Relaxed surfaces of TiMn2 (P63/mmc)

Miller indices refer to the conventional cell with roughly a = 5.1 Å, c = 7.7 Å. A slab's termination, or an adsorbate's site, needn't be the most stable one. Unless it was free, the lattice is the bulk crystal's, which may come from another functional.

A (10-10) slab (32 Mn and 16 Ti atoms), relaxed in r2SCAN:
48
Lattice="5.0651 0 0 0 7.9097 0 0 0 30.3857" pbc="T T F"
Mn 0 5.932 7.186
Ti 2.533 4.516 7.638
Ti 2.533 7.349 7.638
Mn 1.312 1.977 8.012
Mn 3.753 1.977 8.012
Mn 0 3.956 8.866
Mn 0 7.909 8.866
Mn 1.274 5.932 9.566
Mn 3.791 5.932 9.566
Ti 2.533 0.549 10.164
Ti 2.533 3.406 10.164
Mn 0 1.977 10.271
Mn 2.533 5.932 11.587
Ti 0 4.505 11.747
Ti 0 7.359 11.747
Mn 1.245 1.977 12.306
Mn 3.82 1.977 12.306
Mn 2.533 3.957 13.069
Mn 2.533 7.908 13.069
Mn 1.246 5.932 13.825
Mn 3.819 5.932 13.825
Ti 0 0.552 14.4
Ti 0 3.403 14.4
Mn 2.533 1.977 14.541
Mn 0 5.932 15.845
Ti 2.533 4.507 15.986
Ti 2.533 7.358 15.986
Mn 1.286 1.977 16.561
Mn 3.779 1.977 16.561
Mn 0 0.002 17.317
Mn 0 3.953 17.317
Mn 1.287 5.932 18.079
Mn 3.778 5.932 18.079
Ti 2.533 0.55 18.639
Ti 2.533 3.404 18.639
Mn 0 1.977 18.799
Mn 2.533 5.932 20.115
Ti 0 4.504 20.222
Ti 0 7.361 20.222
Mn 1.259 1.977 20.82
Mn 3.807 1.977 20.82
Mn 2.533 0.001 21.519
Mn 2.533 3.954 21.519
Mn 1.22 5.932 22.374
Mn 3.845 5.932 22.374
Ti 0 0.561 22.747
Ti 0 3.394 22.747
Mn 2.533 1.977 23.2

A (0001) slab (32 Mn and 16 Ti atoms), relaxed in r2SCAN:
48
Lattice="5.0651 0 0 0 8.492 0 0 0 30.5193" pbc="T T F"
Mn 2.533 4.577 7.301
Ti 0 3.081 8.15
Ti 2.533 7.38 8.093
Mn 2.533 2.776 9.195
Mn 0 7.046 9.255
Mn 1.272 0.772 9.434
Mn 3.793 0.772 9.434
Mn 1.238 5.01 9.395
Mn 3.827 5.01 9.395
Ti 0 2.921 10.783
Ti 2.533 7.139 10.765
Mn 2.533 4.219 11.299
Mn 0 8.457 11.333
Ti 2.533 1.331 11.855
Ti 0 5.583 11.863
Mn 0 1.463 13.272
Mn 1.246 3.482 13.286
Mn 3.82 3.482 13.286
Mn 2.533 5.711 13.276
Mn 1.288 7.731 13.289
Mn 3.778 7.731 13.289
Ti 2.533 1.333 14.71
Ti 0 5.571 14.71
Mn 0 0.003 15.262
Mn 2.533 4.242 15.256
Ti 0 2.912 15.809
Ti 2.533 7.166 15.809
Mn 1.287 0.764 17.232
Mn 3.778 0.764 17.232
Mn 2.533 2.782 17.247
Mn 1.245 5.007 17.229
Mn 3.82 5.007 17.229
Mn 0 7.026 17.242
Ti 0 2.914 18.663
Ti 2.533 7.155 18.655
Mn 0 0.026 19.218
Mn 2.533 4.28 19.186
Ti 2.533 1.325 19.734
Ti 0 5.599 19.753
Mn 1.261 3.474 21.084
Mn 3.805 3.474 21.084
Mn 1.295 7.728 21.122
Mn 3.771 7.728 21.122
Mn 0 1.47 21.321
Mn 2.533 5.692 21.264
Ti 2.533 1.165 22.367
Ti 0 5.359 22.424
Mn 0 8.161 23.216

A (10-12) slab (32 Mn and 16 Ti atoms), relaxed in r2SCAN:
48
Lattice="5.0651 0 0 0 11.605 0 0 0 25.9989" pbc="T T F"
Mn 1.267 0.477 7.618
Mn 3.798 0.477 7.618
Ti 0 2.876 7.554
Mn 0 5.766 8.025
Ti 2.533 9.375 8.334
Mn 0 8.093 8.678
Mn 2.533 2.188 8.78
Mn 0 10.569 9.077
Ti 2.533 6.705 9.262
Mn 1.256 4.209 9.519
Mn 3.809 4.209 9.519
Ti 0 1.692 9.992
Ti 2.533 11.37 10.274
Mn 1.284 8.919 10.654
Mn 3.781 8.919 10.654
Ti 0 6.332 11.033
Mn 2.533 2.58 11.122
Mn 2.533 4.969 11.561
Mn 0 10.796 11.57
Ti 0 3.64 12.047
Mn 2.533 7.404 11.976
Mn 1.288 1.087 12.494
Mn 3.777 1.087 12.494
Ti 2.533 10.177 12.873
Ti 0 8.281 13.126
Mn 1.245 5.766 13.505
Mn 3.82 5.766 13.505
Ti 2.533 3.213 13.952
Mn 0 11.054 14.023
Mn 0 1.884 14.438
Mn 2.533 7.661 14.429
Mn 0 4.272 14.877
Ti 2.533 0.521 14.966
Mn 1.248 9.539 15.346
Mn 3.817 9.539 15.346
Ti 0 7.087 15.725
Ti 2.533 5.161 16.007
Mn 1.277 2.643 16.48
Mn 3.788 2.643 16.48
Ti 0 0.148 16.737
Mn 2.533 7.889 16.923
Mn 0 4.665 17.219
Mn 2.533 10.365 17.321
Ti 0 9.083 17.665
Mn 2.533 1.087 17.974
Ti 2.533 3.976 18.445
Mn 1.265 6.376 18.381
Mn 3.8 6.376 18.381
